Relaxed crystal structures

Au3Cd (Pm-3m), relaxed in r2SCAN:
{"group": "Pm-3m", "cell": {"a": 4.161}, "sites": [["Au", "3c", 0, 0.5, 0.5], ["Cd", "1a", 0, 0, 0]]}
